Relaxed structures: amorphous Si10S76Se14

A learned potential made each cell by melting and quenching, and DFT then relaxed it at 0 K.

A cell of the glass, with its volume free (76 S, 14 Se and 10 Si atoms), relaxed in r2SCAN+rVV10:
100
Lattice="13.9099 0 0 0 13.9099 0 0 0 13.9099" pbc="T T T"
Si 0.058 5.816 0.012
S 7.904 2.493 0.529
Se 8.886 7.01 0.483
S 3.431 1.204 0.555
S 11.133 11.146 0.588
S 12.236 1.928 0.699
S 6.194 10.624 0.83
Si 12 4.01 0.996
S 5.456 4.691 1.294
S 2.09 11.121 1.284
Si 7.413 12.212 1.609
S 3.294 7.282 1.821
S 5.229 6.656 1.864
S 13.636 5.031 1.958
Se 2.237 2.145 2.102
S 11.474 8.181 2.182
S 11.868 10.185 2.245
Si 8.988 2.875 2.345
S 10.358 4.506 2.272
S 9.402 8.063 2.332
S 5.082 10.152 2.503
S 6.261 13.746 2.544
Si 11.944 1.226 2.691
S 3.553 11.523 2.657
S 12.925 13.259 2.792
S 5.641 3.426 2.887
S 9.87 1.112 3.207
S 8.517 11.536 3.326
Se 2.18 7.205 3.73
S 2.324 0.662 3.781
S 7.525 3.597 3.765
Si 0.25 0.422 4.189
S 13.084 2.272 4.172
Si 7.038 12.732 4.254
S 3.308 8.54 5.111
Se 5.736 6.204 5.237
S 13.303 10.011 5.275
S 5.575 11.659 5.406
S 2.279 3.721 5.613
S 13.534 8.017 5.693
S 8.283 8.679 5.791
S 7.596 0.036 5.913
S 11.392 10.329 5.897
S 2.258 12.251 5.86
Se 0.222 13.248 6.195
Se 7.75 6.636 6.322
S 4.154 7.24 6.423
S 5.704 13.371 6.64
S 1.499 5.201 6.746
S 3.171 2.317 6.869
S 5.123 2.815 6.904
S 9.689 2.778 6.977
Se 13.291 4.308 6.994
S 11.331 1.552 7.451
Se 7.501 9.88 7.514
S 2.642 11.349 7.606
S 0.321 8.067 7.656
S 10.726 13.606 7.888
S 11.49 10.27 7.975
S 11.043 6.636 8.169
Se 5.35 4.501 8.372
Si 12.286 8.347 8.519
S 9.128 3.539 8.771
S 12.393 5.156 8.768
S 3.214 12.816 8.956
S 8.679 8.874 9.103
S 0.254 0.875 9.23
S 7.851 2.067 9.548
Se 6.981 12.458 9.742
S 3.594 7.581 9.846
Si 6.1 3.171 10.041
S 10.236 13.682 9.97
S 2 3.561 10.06
Se 1.35 13.065 10.104
S 7.439 7.632 10.152
S 9.162 12.013 10.165
S 1.608 7.297 10.382
S 0.355 2.431 10.546
S 4.691 1.649 10.601
S 12.368 8.42 10.653
S 3.96 9.319 10.798
S 13.723 9.977 10.913
S 3.396 3.041 11.454
S 12.551 11.572 11.46
S 6.334 4.511 11.726
S 6.094 12.213 11.763
Se 8.514 4.773 11.936
S 7.126 8.686 11.915
Si 1.909 7.31 12.53
Se 12.154 4.938 12.836
S 9.174 2.852 12.883
Se 3.767 8.603 12.933
S 8.909 8.678 12.872
S 6.82 13.719 12.911
S 1.995 5.281 13.216
S 2.112 0.057 13.361
S 12.746 11.958 13.448
S 2.764 12.037 13.457
S 0.189 7.925 13.649
S 8.523 12.917 13.837

A cell of the glass, with its volume free (76 S, 14 Se and 10 Si atoms), relaxed in r2SCAN+rVV10:
100
Lattice="13.982 0 0 0 13.982 0 0 0 13.982" pbc="T T T"
S 0.774 1.645 0.136
S 4.235 3.011 0.105
S 8.058 9.565 0.173
Se 6.887 13.342 0.164
S 8.743 3.539 0.337
S 9.886 6.804 0.311
S 13.511 3.331 0.358
Se 2.566 10.944 0.55
Se 10.521 12.547 0.877
Si 2.56 2.188 1.153
S 4.652 6.256 1.441
S 12.684 12.242 1.409
S 6.843 1.036 1.552
S 8.671 1.952 1.672
S 12.102 2.904 1.695
S 3.344 0.356 1.922
Si 4.196 4.223 1.873
S 10.874 6.719 2.094
S 3.596 10.105 2.248
S 5.497 10.984 2.369
Se 0.345 9.158 2.546
S 2.226 3.763 2.551
Se 6.712 9.388 3.221
S 5.576 3.62 3.413
Si 12.501 11.656 3.439
S 9.459 7.263 3.514
S 2.044 0.162 3.579
S 12.975 3.525 3.561
S 8.153 5.736 3.569
S 11.187 9.978 3.721
S 0.507 10.968 3.812
S 0.149 7.556 4.054
S 12.06 13.601 4.287
Se 2.129 6.729 4.38
S 2.906 12.68 4.621
S 11.65 2.935 4.935
S 8.119 1.171 4.991
S 4.601 4.366 5.098
S 8.65 4.605 5.32
S 8.975 13.302 5.32
S 6.097 9.493 5.374
S 10.031 10.376 5.383
S 10.623 4.658 5.618
S 4.588 13.446 5.597
S 1.648 2.64 5.752
S 3.723 2.718 5.941
S 5.033 7.841 5.916
S 3.021 8.176 5.933
S 10.895 13.583 5.999
S 6.884 1.463 6.572
S 13.175 10.629 7.123
Si 11.154 9.916 7.162
Se 11.008 7.625 7.45
S 8.768 7.715 7.453
S 0.082 7.498 7.626
Si 4.072 13.18 7.645
S 0.94 2.697 7.659
S 3.187 5.611 7.921
S 13.826 4.419 7.994
S 1.967 12.985 7.998
Se 8.201 2.49 8.079
S 5.253 11.511 8.333
S 9.73 10.986 8.388
Si 1.198 5.957 8.641
Si 0.18 9.391 8.609
Se 7.261 4.522 8.661
S 11.45 1.943 8.811
S 2.269 9.729 8.879
S 4.759 0.676 9.044
S 3.408 3.994 9.211
Si 8.645 8.057 9.541
Si 2.049 11.682 9.727
Se 13.183 0.979 9.858
S 10.762 3.505 9.905
S 6.535 7.797 9.88
Si 5.168 12.801 10.022
S 9.547 9.903 10.137
Se 11.744 6.904 10.456
S 6.338 3.912 10.638
Se 13.177 9.71 10.647
S 4.547 4.839 10.712
S 1.486 6.398 10.721
S 0.164 11.79 10.718
S 9.548 6.541 10.757
S 7.073 12.858 10.977
S 9.329 2.675 11.144
S 3.492 12.226 11.239
S 6.022 9.237 11.253
S 0.158 5.091 11.644
Se 10.411 13.532 11.55
S 12.248 0.75 11.829
S 6.7 0.495 12.179
S 12.688 6.25 12.419
S 10.689 11.761 12.816
S 2.628 9.368 12.918
S 10.228 3.055 13.026
Se 6.384 8.427 13.277
S 3.555 6.378 13.643
S 9.86 8.732 13.594
S 1.978 7.647 13.803

A cell of the glass, with its volume free (76 S, 14 Se and 10 Si atoms), relaxed in r2SCAN+rVV10:
100
Lattice="14.0779 0 0 0 14.0779 0 0 0 14.0779" pbc="T T T"
S 6.843 2.056 0.111
S 11.233 10.157 0.203
Se 10.994 12.348 0.436
S 4.604 12.833 0.376
S 7.907 6.06 0.505
S 11.807 5.285 0.567
S 7.532 8.042 0.62
S 11.353 2.001 0.716
S 3.089 1.698 0.878
Si 5.571 3.591 0.873
Se 2.542 6.988 0.877
S 0.375 9.636 0.934
S 3.102 13.843 1.426
S 0.505 7.674 1.466
S 12.787 12.928 1.596
S 5.63 11.8 1.78
S 9.91 1.575 2.092
Se 6.582 5.192 2.116
S 8.694 8.741 2.179
Se 7.576 12.797 2.224
S 4.098 2.909 2.255
S 3.83 7.802 2.445
S 11.39 5.647 2.691
S 9.742 4.644 3.161
S 13.944 3.421 3.259
S 7.085 0.536 3.38
Si 12.417 12.354 3.624
S 0.817 1.628 3.721
S 10.313 2.715 3.746
S 3.838 6.323 3.916
S 7.68 8.148 3.876
S 6.16 9.474 4.119
Se 0.201 11.136 4.147
S 10.616 11.286 4.051
S 2.174 2.29 5.07
S 6.263 3.72 5.109
S 0.008 6.301 5.073
S 12.116 13.947 5.064
Si 13.721 4.201 5.261
S 6.975 10.982 5.301
S 6.908 0.214 5.397
Se 10.884 7.852 5.417
S 3.096 7.117 5.625
Si 11.005 12.328 5.892
S 4.123 12.556 6.045
S 7.237 5.199 6.211
S 11.839 4.314 6.279
Si 12.371 6.396 6.345
S 8.678 0.547 6.356
Si 0.102 11.53 6.395
S 0.859 2.967 6.533
S 5.372 2.677 6.601
S 4.67 7.649 6.867
S 0.94 13.44 6.877
Se 5.693 11.235 7.028
S 9.321 12.807 7.106
Se 10.072 8.953 7.337
S 12.253 11.242 7.28
S 4.112 4.174 7.375
Si 5.546 5.772 7.453
Se 1.589 10.162 7.452
Si 2.581 12.226 7.464
S 8.005 8.191 7.624
S 12.829 7.075 8.331
S 14.063 5.479 8.711
S 9.674 5.366 8.8
Se 2.023 6.381 8.793
S 7.112 2.77 9.33
Si 8.155 6.826 9.263
Se 3.619 12.895 9.361
S 10.315 1.437 9.455
S 6.162 6.123 9.483
S 6.282 0.973 9.744
S 12.211 2.302 9.674
S 13.438 0.715 9.977
S 7.598 11.233 10.062
S 4.052 8.93 10.207
S 10.814 12.567 10.557
S 10.657 5.322 10.651
S 2.637 5.409 10.701
Se 1.871 12.589 10.915
S 10.001 0.38 11.132
S 4.799 1.579 11.089
S 10.662 7.287 11.115
S 7.828 3.251 11.23
S 8.603 7.613 11.219
S 2.303 9.182 11.325
Se 9.495 11.052 11.331
S 6.162 11.082 11.476
S 5.562 9.09 11.554
S 13.466 0.436 12.028
S 13.867 4.524 12.05
S 1.237 5.988 12.062
S 2.549 10.97 12.242
Si 6.057 2.783 12.344
S 1.009 1.511 12.666
S 4.788 4.331 13.105
Se 13.143 9.835 13.234
S 0.238 3.202 13.552
S 10.61 3.835 14.035

A cell of the glass, with its volume free (76 S, 14 Se and 10 Si atoms), relaxed in r2SCAN+rVV10:
100
Lattice="14.1049 0 0 0 14.1049 0 0 0 14.1049" pbc="T T T"
S 6.258 11.246 0.293
S 3.842 9.17 0.548
S 13.077 5.348 0.635
S 7.68 5.315 0.677
S 7.656 9.881 0.879
S 11.024 5.294 0.952
S 13.533 12.421 1.038
S 3.107 12.543 0.972
Si 8.282 1.489 1.073
Se 2.153 10.605 1.147
S 8.406 13.478 1.121
S 6.251 2.14 1.375
S 2.161 7.138 1.924
S 12.902 1.972 2.023
Se 12.937 10.511 1.968
Si 7.388 3.781 2.128
S 10.722 10.708 2.203
S 10.638 6.697 2.359
S 9.247 2.752 2.475
S 13.948 4.963 2.45
S 4.232 12.872 2.697
S 3.75 6.282 2.914
S 7.35 9.575 2.901
S 0.476 6.836 3.063
S 14.048 1.209 3.342
S 6.705 7.688 3.299
S 10.892 0.209 3.753
S 6.541 4.495 3.961
S 4.776 7.682 4.044
S 3.091 13.895 4.001
S 10.923 5.701 4.205
S 10.428 11.029 4.157
Se 12.813 13.634 4.429
S 10.694 9.062 4.88
S 6.965 12.521 4.853
Se 7.663 0.525 4.984
S 2.052 12.277 4.98
S 8.078 4.252 5.307
S 9.223 5.949 5.306
S 14.101 9.534 5.441
S 1.92 3.853 5.473
Se 9.843 0.601 5.74
Se 1.911 8.397 5.677
Se 12.668 3.017 6.078
S 4.826 3.114 6.526
S 3.348 4.658 6.594
S 6.035 11.995 6.583
S 1.244 13.05 6.611
S 7.573 8.818 6.733
Si 9.647 9.265 6.717
Se 0.67 2.515 6.854
S 2.932 9.728 7.112
S 13.344 9.594 7.302
S 9.561 11.312 7.355
S 12.474 7.696 7.472
S 11.819 4.473 7.57
Si 7.51 10.781 7.589
Se 2.994 13.231 8.138
Se 6.114 3.391 8.229
S 10.06 3.657 8.157
S 10.562 7.971 8.159
S 4.89 7.788 8.411
Se 7.718 0.01 8.778
Si 2.945 8.505 8.891
S 12.991 0.427 9.106
S 1.331 7.174 9.196
S 10.914 0.468 9.38
S 2.205 0.52 9.572
S 6.845 10.591 9.59
S 5.129 2.05 9.733
S 5.81 6.527 9.773
Se 10.401 2.514 10.022
Si 7.191 12.62 10.272
S 2.756 4.307 10.38
S 13.152 9.624 10.433
S 2.698 9.746 10.626
Si 0.899 8.609 10.743
Si 13.535 0.095 11.148
S 13.675 3.388 11.057
S 4.319 3.176 11.2
S 1.474 13.533 11.197
S 11.644 6.473 11.325
S 5.295 12.795 11.267
S 6.17 7.574 11.494
S 1.236 4.386 11.728
S 9.633 6.945 11.713
S 9.735 8.968 11.822
S 8.719 12.431 11.826
Si 12.578 8.302 12.011
S 12.286 12.719 12.078
S 13.167 1.841 12.338
Se 5.782 0.296 12.704
S 0.447 7.785 12.665
S 5.063 6.549 12.897
S 8.906 1.763 13.149
Si 8.009 13.913 13.126
Se 6.182 4.698 13.21
S 13.846 11.897 13.187
S 11.16 9.219 13.338
S 4.87 10.196 13.284

A cell of the glass, with its volume free (76 S, 14 Se and 10 Si atoms), relaxed in r2SCAN+rVV10:
100
Lattice="14.1898 0 0 0 14.1898 0 0 0 14.1898" pbc="T T T"
Si 11.51 8.806 0.003
S 11.864 5.681 0.088
S 0.576 10.353 0.522
S 9.567 12.7 0.823
Si 0.557 12.459 0.935
S 0.788 2.426 1.145
S 4.7 7.783 1.153
S 12.9 13.33 1.55
S 4.982 2.619 1.914
S 11.867 8.937 2.112
S 10.38 2.853 2.23
S 9.196 6.184 2.219
S 2.167 13.006 2.239
S 7.694 0.755 2.301
Si 13.912 9.521 2.295
S 6.196 13.627 2.301
S 6.859 2.743 2.526
S 0.947 7.81 2.762
S 5.831 8.038 2.808
Si 10.159 4.664 3.346
Se 12.117 2.005 3.396
Se 3.804 1.956 3.73
S 5.967 6.137 3.7
S 3.099 10.133 3.816
S 13.848 10.979 3.859
Si 1.657 11.743 3.891
S 12.089 5.25 4.043
Si 8.067 6.231 4.022
S 5.796 12.794 4.182
S 1.969 8.522 4.407
S 7.29 11.403 4.407
S 3.126 5.192 4.689
S 8.806 4.491 4.984
Se 1.021 4.555 4.993
S 12.092 3.449 5.064
S 8.567 8.029 5.06
S 4.259 3.555 5.163
S 9.632 13.618 5.189
S 1.757 13.188 5.444
S 7.137 1.566 5.664
S 8.54 12.022 5.915
S 9.012 1.027 6.319
S 5.118 8.264 6.271
Si 7.165 7.837 6.644
S 0.215 5.658 6.678
Se 13.276 9.563 6.79
S 5.775 0.776 6.98
S 1.216 10.311 7.167
Se 4.56 11.541 7.335
S 1.057 12.29 7.254
S 7.424 5.898 7.542
Si 5.499 9.576 7.919
S 7.622 9.423 7.988
Se 3.292 2.95 8.132
S 5.454 2.406 8.222
S 0.248 4.211 8.264
S 13.162 8.15 8.463
Se 12.739 0.302 8.627
S 5.719 5.728 8.709
Se 10.681 11.639 8.657
Se 4.878 12.885 9.281
S 12.577 12.398 9.428
S 8.771 3.103 9.484
S 4.523 8.876 9.682
Se 8.138 1.025 9.946
S 0.107 5.259 9.937
S 2.714 2.493 10.241
S 2.041 6.158 10.163
S 9.061 11.803 10.168
Se 10.803 3.399 10.279
Se 5.836 7.183 10.322
S 13.217 9.143 10.259
S 1.68 0.766 10.354
Se 13.698 1.347 10.46
S 1.027 9.275 10.721
S 3.478 11.961 10.718
S 8.854 9.894 10.954
Se 6.132 1.476 11.07
S 1.614 7.495 11.609
S 4.696 11.031 12.062
S 10.53 3.289 12.466
S 4.125 4.771 12.557
S 11.447 14.075 12.613
Si 9.584 10.276 12.912
S 11.677 10.64 13.109
S 12.688 7.28 13.249
S 0.794 13.422 13.246
S 6.245 0.886 13.266
S 10.138 5.106 13.311
S 4.413 14.145 13.378
S 5.829 5.166 13.683
S 8.281 11.788 13.687
S 2.527 4.684 13.775
S 5.917 7.21 13.781
S 4.447 12.172 13.807
Si 13.158 0.168 13.88
S 9.423 8.442 13.997
S 10.034 0.262 14.098
S 13.314 2.293 14.067
S 2.391 2.571 14.155

A cell of the glass, with its volume free (76 S, 14 Se and 10 Si atoms), relaxed in r2SCAN+rVV10:
100
Lattice="13.9367 0 0 0 13.9367 0 0 0 13.9367" pbc="T T T"
S 4.602 4.649 0.028
Se 12.594 8.08 0.213
Se 9.322 6.479 0.384
S 8.767 0.548 0.546
S 0.118 12.096 0.591
S 2.831 0.398 0.806
S 10.934 10.952 0.937
S 12.177 1.047 1.071
Se 5.199 2.822 1.074
S 4.865 6.22 1.373
S 3.1 7.12 1.735
S 3.369 1.926 2.003
S 12.645 11.539 1.961
S 7.895 9.416 2.217
Se 9.124 1.898 2.316
Se 13.796 5.984 2.518
S 9.139 6.377 2.579
S 6.335 13.829 2.831
Se 2.056 5.738 3.211
S 9.328 8.349 3.193
S 6.108 9.237 3.206
Se 2.421 11.146 3.324
S 13.083 7.728 3.716
Si 8.195 0.407 3.787
S 1.349 13.187 3.839
S 6.675 4.401 3.858
S 9.327 12.582 4.235
S 11.185 3.625 4.287
Se 0.75 2.919 4.51
S 5.033 3.354 4.53
S 5.133 13.633 4.518
S 12.595 2.221 4.718
S 6.352 10.54 4.805
Se 5.082 7.045 5.144
S 10.865 13.628 5.139
S 1.838 10.149 5.16
S 6.942 5.799 5.308
Si 5.725 1.531 5.418
S 13.854 10.865 5.395
S 7.862 1.534 5.569
S 12.945 7.157 5.655
S 0.649 12.813 5.666
Se 10.803 6.607 5.959
S 10.7 4.42 6.139
S 1.318 3.808 6.449
S 10.508 10.158 6.411
S 3.741 6.416 6.76
Si 6.334 9.717 6.798
S 4.566 1.687 7.187
Se 10.491 13.771 7.333
S 3.769 13.687 7.361
S 7.742 8.261 7.453
S 7.301 11.482 7.614
S 4.386 9.48 7.72
S 1.592 2.293 7.79
Si 8.869 10.053 7.781
Si 11.534 10.637 8.228
S 12.209 12.67 8.226
S 4.412 7.538 8.361
S 13.321 9.499 8.575
S 13.075 5.515 8.703
S 6.784 4.881 8.866
S 13.847 2.244 9.004
S 7.441 1.356 9.095
S 4.469 12.896 9.062
S 9.896 3.892 9.545
S 9.95 10.25 9.609
Si 7.84 3.298 9.849
S 11.909 6.774 9.843
S 2.353 4.624 9.882
Si 0.249 4.149 9.955
S 12.987 8.417 10.327
S 2.355 10.347 10.261
S 8.433 0.297 10.604
S 10.998 2.485 10.556
Se 3.169 13.705 10.704
Si 6.996 5.632 10.873
S 8.765 6.894 11.081
S 1.974 6.208 11.191
S 4.215 10.163 11.401
S 4.556 1.272 11.509
S 5.342 6.816 11.548
S 7.005 13.04 11.456
S 7.842 8.682 11.623
S 12.94 0.014 11.716
Se 0.929 10.75 11.81
S 7.31 3.75 11.864
S 13.556 4.224 12.003
S 11.037 13.258 12.189
S 10.686 2.875 12.581
S 5.855 0.242 12.728
S 1.332 5.154 12.8
S 6.46 7.94 12.901
S 1.499 1.18 13.339
S 11.546 9.833 13.285
S 3.626 10.384 13.292
Se 1.76 9.108 13.351
Si 10.631 0.937 13.525
S 11.411 6.225 13.726
Si 13.619 0.121 13.753
